Relaxed structures: R-3c InF3(01-12) on P-4m2 Ga2AsP(100) [zincblende (110)]

3 cells of InF3(01-12) on 4 of Ga2AsP(100), with [01-1-1] along [001]; the film is strained by +2.6% and −3.2% in the plane and +1.0% along its normal. The learned potential PET-MAD placed the film on the substrate, for up to three pairs of terminations. DFT then relaxed up to 6 Å on each side of the interface, with the rest of the substrate held and the rest of the film rigid, and the same atoms of each slab alone.

The interface (24 As, 90 F, 48 Ga, 30 In and 24 P atoms), relaxed in r2SCAN+rVV10:
216
Lattice="0 5.5611 0 -15.6489 0 0 0 0 56" pbc="T T F"
As -11.736 0.17 7.12
As -7.824 0.17 7.12
As -3.912 0.17 7.12
As 0 0.17 7.12
Ga -13.693 4.547 7.856
Ga -9.781 4.547 7.856
Ga -5.869 4.547 7.856
Ga -1.956 4.547 7.856
Ga -15.642 1.435 9.242
Ga -11.73 1.435 9.242
Ga -7.818 1.435 9.242
Ga -3.906 1.435 9.242
P -13.687 2.784 9.389
P -9.775 2.784 9.389
P -5.863 2.784 9.389
P -1.951 2.784 9.389
As -15.645 0.038 11.282
As -11.733 0.038 11.282
As -7.821 0.038 11.282
As -3.908 0.038 11.282
Ga -13.689 4.15 11.339
Ga -9.776 4.15 11.339
Ga -5.864 4.15 11.339
Ga -1.952 4.15 11.339
Ga -11.737 1.439 13.267
Ga -7.824 1.439 13.267
Ga -3.912 1.439 13.267
Ga 0 1.439 13.267
P -13.693 2.781 13.267
P -9.781 2.781 13.267
P -5.868 2.781 13.267
P -1.956 2.781 13.267
As -11.737 0 15.223
As -7.824 0 15.223
As -3.912 0 15.223
As 0 0 15.223
Ga -13.693 4.122 15.223
Ga -9.781 4.122 15.223
Ga -5.868 4.122 15.223
Ga -1.956 4.122 15.223
Ga -11.737 1.439 17.179
Ga -7.824 1.439 17.179
Ga -3.912 1.439 17.179
Ga 0 1.439 17.179
P -13.693 2.781 17.179
P -9.781 2.781 17.179
P -5.868 2.781 17.179
P -1.956 2.781 17.179
As -11.737 0 19.135
As -7.824 0 19.135
As -3.912 0 19.135
As 0 0 19.135
Ga -13.693 4.122 19.135
Ga -9.781 4.122 19.135
Ga -5.868 4.122 19.135
Ga -1.956 4.122 19.135
Ga -11.737 1.439 21.091
Ga -7.824 1.439 21.091
Ga -3.912 1.439 21.091
Ga 0 1.439 21.091
P -13.693 2.781 21.091
P -9.781 2.781 21.091
P -5.868 2.781 21.091
P -1.956 2.781 21.091
As -11.737 0 23.047
As -7.824 0 23.047
As -3.912 0 23.047
As 0 0 23.047
Ga -13.693 4.122 23.047
Ga -9.781 4.122 23.047
Ga -5.868 4.122 23.047
Ga -1.956 4.122 23.047
P -13.693 2.747 24.928
Ga -7.819 1.442 25.018
Ga -3.926 1.419 25.022
Ga -11.711 1.462 24.97
Ga -0.035 1.458 24.952
P -1.982 2.784 25.027
P -9.77 2.814 25.057
P -5.871 2.804 25.081
Ga -13.725 4.09 26.84
As -0.001 5.512 26.82
As -11.79 5.554 26.904
As -7.837 0.03 27.007
As -3.874 5.515 26.98
Ga -5.874 4.139 27.119
Ga -1.909 4.067 27.052
Ga -9.815 4.19 27.051
Ga -11.898 1.77 28.48
Ga -15.438 1.499 28.601
Ga -3.841 1.514 28.818
Ga -8.003 1.592 28.875
P -13.747 3.036 28.888
P -1.771 2.699 29.023
P -5.866 2.728 29.09
P -9.969 2.912 29.086
F -8.777 0.224 29.989
F -14.914 0.285 29.986
F -4.131 0.21 30.166
F -12.193 4.946 31.141
F -12.72 2.028 31.319
F -1.766 5.233 31.349
F -7.825 2.307 31.404
F -6.701 5.174 31.371
F -2.904 2.331 31.624
In -11.05 3.255 31.619
In -1.02 3.296 31.565
In -5.943 3.257 31.665
In -13.904 0.409 31.842
In -8.471 0.436 32.051
In -3.511 0.446 32.162
F -15.557 1.629 32.199
F -14.861 4.194 32.164
F -10.254 1.441 32.315
F -5.252 1.495 32.543
F -9.434 4.25 32.457
F -4.335 4.21 32.587
F -11.818 3.511 33.597
F -6.729 3.572 33.645
F -1.475 3.558 33.634
F -13.123 0.639 33.734
F -2.466 0.728 33.883
F -7.67 0.761 33.88
F -15.523 0.019 35.035
F -10.287 0.017 35.015
F -5.049 0.004 35.018
F -14.696 2.81 35.052
F -9.489 2.798 35.061
F -4.278 2.792 35.068
In -13.826 1.034 35.649
In -11.22 3.813 35.587
In -6.005 3.812 35.589
In -0.788 3.81 35.591
In -8.608 1.037 35.687
In -3.385 1.038 35.695
F -12.112 2.053 36.228
F -6.896 2.053 36.228
F -1.68 2.053 36.228
F -12.912 4.835 36.229
F -7.696 4.835 36.229
F -2.479 4.835 36.229
F -14.581 1.337 37.539
F -9.365 1.337 37.539
F -4.148 1.337 37.539
F -10.448 4.118 37.54
F -5.232 4.118 37.54
F -0.015 4.118 37.54
F -12.107 0.629 38.856
F -6.891 0.629 38.856
F -1.674 0.629 38.856
F -12.919 3.41 38.853
F -7.702 3.41 38.853
F -2.486 3.41 38.853
In -13.816 1.642 39.448
In -8.6 1.642 39.448
In -3.384 1.642 39.448
In -11.209 4.421 39.452
In -5.992 4.421 39.452
In -0.776 4.421 39.452
F -15.52 2.659 40.05
F -10.304 2.659 40.05
F -5.088 2.659 40.05
F -14.721 5.439 40.05
F -9.504 5.439 40.05
F -4.288 5.439 40.05
F -13.056 1.943 41.361
F -7.84 1.943 41.361
F -2.623 1.943 41.361
F -11.973 4.723 41.361
F -6.756 4.723 41.361
F -1.54 4.723 41.361
F -15.527 1.234 42.675
F -10.31 1.234 42.675
F -5.094 1.234 42.675
F -14.715 4.014 42.677
F -9.499 4.014 42.677
F -4.282 4.014 42.677
In -13.817 2.245 43.273
In -8.601 2.245 43.273
In -3.384 2.245 43.273
In -11.208 5.028 43.27
In -5.992 5.028 43.27
In -0.776 5.028 43.27
F -12.902 0.487 43.867
F -7.685 0.487 43.867
F -2.469 0.487 43.867
F -12.095 3.254 43.858
F -6.879 3.254 43.858
F -1.662 3.254 43.858
F -15.558 5.307 45.125
F -10.341 5.307 45.125
F -5.125 5.307 45.125
F -14.523 2.515 45.237
F -9.306 2.515 45.237
F -4.09 2.515 45.237
F -12.942 4.599 46.394
F -7.726 4.599 46.394
F -2.509 4.599 46.394
F -12.155 1.695 46.592
F -6.939 1.695 46.592
F -1.723 1.695 46.592
In -11.206 5.514 46.977
In -5.99 5.514 46.977
In -0.773 5.514 46.977
In -13.828 2.823 47.197
In -8.612 2.823 47.197
In -3.396 2.823 47.197
F -14.857 1.043 47.743
F -9.641 1.043 47.743
F -4.424 1.043 47.743
F -15.607 3.817 47.689
F -10.391 3.817 47.689
F -5.175 3.817 47.689
F -12.922 3.346 48.853
F -7.706 3.346 48.853
F -2.489 3.346 48.853

The strained slab of R-3c InF3(01-12) alone (90 F and 30 In atoms), relaxed in r2SCAN+rVV10:
120
Lattice="0 5.5611 0 -15.6489 0 0 0 0 32" pbc="T T F"
F -10.009 2.047 6.85
F -4.64 4.656 6.832
F -15.248 1.654 6.859
F -2.325 1.794 7.329
F -7.441 2.446 7.43
F -12.756 2.113 7.542
F -1.88 4.558 7.509
F -12.385 4.899 7.479
F -7.15 5.228 7.601
In -3.436 0.255 8.131
In -8.7 0.953 8.143
In -11.196 3.277 8.141
F -9.718 4.707 8.129
In -13.963 0.557 8.159
F -4.907 1.76 8.19
In -0.782 2.893 8.154
In -5.918 3.612 8.156
F -14.884 4.273 8.205
F -15.504 1.436 9.303
F -10.166 1.865 9.308
F -4.384 4.415 9.319
F -13.049 0.707 10.026
F -7.824 0.77 10.028
F -2.674 0.869 9.981
F -6.795 3.488 10.039
F -1.475 3.559 10.013
F -11.982 3.662 10.031
F -15.518 0.004 11.434
F -10.292 0.02 11.366
F -4.278 2.799 11.409
F -14.648 2.85 11.43
F -5.156 0.086 11.471
F -9.411 2.891 11.53
In -13.805 1.033 11.953
In -8.59 1.04 11.956
In -3.38 1.025 11.958
In -11.203 3.817 11.963
In -5.996 3.815 11.955
In -0.766 3.796 11.965
F -12.105 2.053 12.551
F -6.888 2.053 12.551
F -1.672 2.053 12.551
F -12.904 4.834 12.551
F -7.688 4.834 12.551
F -2.472 4.834 12.551
F -14.573 1.336 13.862
F -9.357 1.336 13.862
F -4.141 1.336 13.862
F -10.44 4.117 13.862
F -5.224 4.117 13.862
F -0.008 4.117 13.862
F -12.099 0.628 15.178
F -6.883 0.628 15.178
F -1.667 0.628 15.178
F -12.911 3.409 15.176
F -7.695 3.409 15.176
F -2.478 3.409 15.176
In -13.809 1.641 15.771
In -8.592 1.641 15.771
In -3.376 1.641 15.771
In -11.201 4.42 15.774
In -5.985 4.42 15.774
In -0.768 4.42 15.774
F -15.512 2.658 16.373
F -10.296 2.658 16.373
F -5.08 2.658 16.373
F -14.713 5.438 16.373
F -9.497 5.438 16.373
F -4.28 5.438 16.373
F -13.049 1.942 17.684
F -7.832 1.942 17.684
F -2.616 1.942 17.684
F -11.965 4.722 17.684
F -6.749 4.722 17.684
F -1.533 4.722 17.684
F -15.519 1.234 18.997
F -10.303 1.234 18.997
F -5.087 1.234 18.997
F -14.707 4.013 19
F -9.491 4.013 19
F -4.275 4.013 19
In -13.809 2.244 19.596
In -8.593 2.244 19.596
In -3.377 2.244 19.596
In -11.201 5.027 19.592
In -5.984 5.027 19.592
In -0.768 5.027 19.592
F -12.894 0.486 20.189
F -7.678 0.486 20.189
F -2.462 0.486 20.189
F -12.087 3.253 20.181
F -6.871 3.253 20.181
F -1.655 3.253 20.181
F -15.55 5.306 21.448
F -10.334 5.306 21.448
F -5.117 5.306 21.448
F -14.515 2.514 21.559
F -9.299 2.514 21.559
F -4.082 2.514 21.559
F -12.934 4.598 22.716
F -7.718 4.598 22.716
F -2.502 4.598 22.716
F -12.148 1.694 22.915
F -6.932 1.694 22.915
F -1.715 1.694 22.915
In -11.198 5.513 23.3
In -5.982 5.513 23.3
In -0.766 5.513 23.3
In -13.821 2.822 23.52
In -8.604 2.822 23.52
In -3.388 2.822 23.52
F -15.6 3.816 24.011
F -10.383 3.816 24.011
F -5.167 3.816 24.011
F -14.849 1.042 24.066
F -9.633 1.042 24.066
F -4.417 1.042 24.066
F -12.914 3.345 25.176
F -7.698 3.345 25.176
F -2.482 3.345 25.176

The interface (24 As, 90 F, 48 Ga, 30 In and 24 P atoms), relaxed in r2SCAN+rVV10:
216
Lattice="0 5.5611 0 -15.6489 0 0 0 0 56" pbc="T T F"
P -13.693 2.947 7.136
P -9.78 2.947 7.136
P -5.868 2.947 7.136
P -1.956 2.947 7.136
Ga -11.738 1.808 7.677
Ga -7.826 1.808 7.677
Ga -3.914 1.808 7.677
Ga -0.001 1.808 7.677
Ga -13.688 4.116 9.204
Ga -9.775 4.116 9.204
Ga -5.863 4.116 9.204
Ga -1.951 4.116 9.204
As -15.644 5.553 9.248
As -11.732 5.553 9.248
As -7.82 5.553 9.248
As -3.908 5.553 9.248
Ga -15.647 1.444 11.218
Ga -11.735 1.444 11.218
Ga -7.823 1.444 11.218
Ga -3.91 1.444 11.218
P -13.691 2.796 11.205
P -9.779 2.796 11.205
P -5.867 2.796 11.205
P -1.955 2.796 11.205
As -11.737 0 13.165
As -7.824 0 13.165
As -3.912 0 13.165
As 0 0 13.165
Ga -13.693 4.122 13.165
Ga -9.781 4.122 13.165
Ga -5.868 4.122 13.165
Ga -1.956 4.122 13.165
Ga -11.737 1.439 15.122
Ga -7.824 1.439 15.122
Ga -3.912 1.439 15.122
Ga 0 1.439 15.122
P -13.693 2.781 15.122
P -9.781 2.781 15.122
P -5.868 2.781 15.122
P -1.956 2.781 15.122
As -11.737 0 17.078
As -7.824 0 17.078
As -3.912 0 17.078
As 0 0 17.078
Ga -13.693 4.122 17.078
Ga -9.781 4.122 17.078
Ga -5.868 4.122 17.078
Ga -1.956 4.122 17.078
Ga -11.737 1.439 19.034
Ga -7.824 1.439 19.034
Ga -3.912 1.439 19.034
Ga 0 1.439 19.034
P -13.693 2.781 19.034
P -9.781 2.781 19.034
P -5.868 2.781 19.034
P -1.956 2.781 19.034
As -11.737 0 20.99
As -7.824 0 20.99
As -3.912 0 20.99
As 0 0 20.99
Ga -13.693 4.122 20.99
Ga -9.781 4.122 20.99
Ga -5.868 4.122 20.99
Ga -1.956 4.122 20.99
Ga -11.737 1.439 22.946
Ga -7.824 1.439 22.946
Ga -3.912 1.439 22.946
Ga 0 1.439 22.946
P -13.693 2.781 22.946
P -9.781 2.781 22.946
P -5.868 2.781 22.946
P -1.956 2.781 22.946
Ga -9.809 4.146 24.844
Ga -5.842 4.164 24.834
As -7.825 5.543 24.849
As -11.757 0.016 24.945
Ga -13.7 4.113 24.911
Ga -1.949 4.139 24.896
As -15.647 0.033 24.992
As -3.897 0.047 24.968
P -9.763 2.741 26.715
P -5.909 2.79 26.749
Ga -7.839 1.411 26.792
P -13.658 2.743 26.862
P -1.972 2.813 26.865
Ga -11.684 1.402 26.983
Ga -3.948 1.513 26.974
Ga -0.006 1.46 27.04
Ga -6.008 4.514 28.276
Ga -9.55 4.231 28.463
Ga -13.627 4.227 28.674
Ga -2.114 4.308 28.688
As -7.853 0.284 28.9
As -4.08 0.15 29.033
As -15.645 5.531 29.038
As -11.549 5.492 28.968
F -2.819 2.974 29.876
F -9.06 3.05 29.906
F -13.887 2.948 30.062
F -6.348 2.162 31.115
F -11.553 2.419 31.327
F -0.831 2.363 31.372
F -6.935 4.825 31.359
F -1.979 5.086 31.404
In -5.238 0.449 31.617
In -10.819 0.474 31.572
F -12.718 5.091 31.586
In -0.096 0.439 31.694
In -8.075 3.163 31.798
In -2.622 3.201 31.966
F -9.002 1.374 32.123
In -13.313 3.196 32.085
F -4.424 4.176 32.225
F -9.734 4.351 32.192
F -3.605 1.469 32.394
F -15.046 4.228 32.533
F -14.127 1.411 32.575
F -11.283 0.736 33.623
F -5.977 0.691 33.59
F -0.891 0.741 33.649
F -7.305 3.361 33.706
F -12.306 3.467 33.84
F -1.873 3.493 33.831
F -14.878 2.748 35.018
F -9.695 2.757 35.023
F -4.46 2.756 35.006
F -8.86 5.543 35.032
F -3.654 5.531 35.036
F -14.085 5.532 35.05
In -10.598 0.982 35.58
In -5.38 0.987 35.578
In -0.164 0.985 35.584
In -7.989 3.766 35.626
In -13.198 3.77 35.667
In -2.77 3.769 35.66
F -12.291 2.006 36.21
F -7.075 2.006 36.21
F -1.859 2.006 36.21
F -11.492 4.786 36.21
F -6.276 4.786 36.21
F -1.059 4.786 36.21
F -15.044 1.29 37.521
F -9.828 1.29 37.521
F -4.611 1.29 37.521
F -13.96 4.07 37.521
F -8.744 4.07 37.521
F -3.528 4.07 37.521
F -12.298 0.582 38.834
F -7.082 0.582 38.834
F -1.865 0.582 38.834
F -11.486 3.362 38.837
F -6.27 3.362 38.837
F -1.054 3.362 38.837
In -10.588 1.593 39.433
In -5.372 1.593 39.433
In -0.155 1.593 39.433
In -13.196 4.375 39.429
In -7.98 4.375 39.429
In -2.763 4.375 39.429
F -14.1 2.611 40.031
F -8.884 2.611 40.031
F -3.667 2.611 40.031
F -14.9 5.392 40.032
F -9.683 5.392 40.032
F -4.467 5.392 40.032
F -11.352 1.895 41.342
F -6.136 1.895 41.342
F -0.92 1.895 41.342
F -12.436 4.676 41.343
F -7.219 4.676 41.343
F -2.003 4.676 41.343
F -14.095 1.186 42.659
F -8.878 1.186 42.659
F -3.662 1.186 42.659
F -14.906 3.968 42.656
F -9.69 3.968 42.656
F -4.474 3.968 42.656
In -10.588 2.2 43.251
In -5.371 2.2 43.251
In -0.155 2.2 43.251
In -13.196 4.978 43.255
In -7.98 4.978 43.255
In -2.764 4.978 43.255
F -11.475 0.426 43.839
F -6.258 0.426 43.839
F -1.042 0.426 43.839
F -12.281 3.22 43.848
F -7.065 3.22 43.848
F -1.849 3.22 43.848
F -14.937 2.478 45.107
F -9.721 2.478 45.107
F -4.505 2.478 45.107
F -13.902 5.248 45.218
F -8.686 5.248 45.218
F -3.47 5.248 45.218
F -12.321 1.771 46.375
F -7.105 1.771 46.375
F -1.889 1.771 46.375
F -11.535 4.428 46.574
F -6.319 4.428 46.574
F -1.102 4.428 46.574
In -10.585 2.685 46.959
In -5.369 2.685 46.959
In -0.153 2.685 46.959
In -13.208 5.556 47.179
In -7.991 5.556 47.179
In -2.775 5.556 47.179
F -14.987 0.989 47.67
F -9.77 0.989 47.67
F -4.554 0.989 47.67
F -14.236 3.776 47.724
F -9.02 3.776 47.724
F -3.804 3.776 47.724
F -12.302 0.518 48.835
F -7.085 0.518 48.835
F -1.869 0.518 48.835
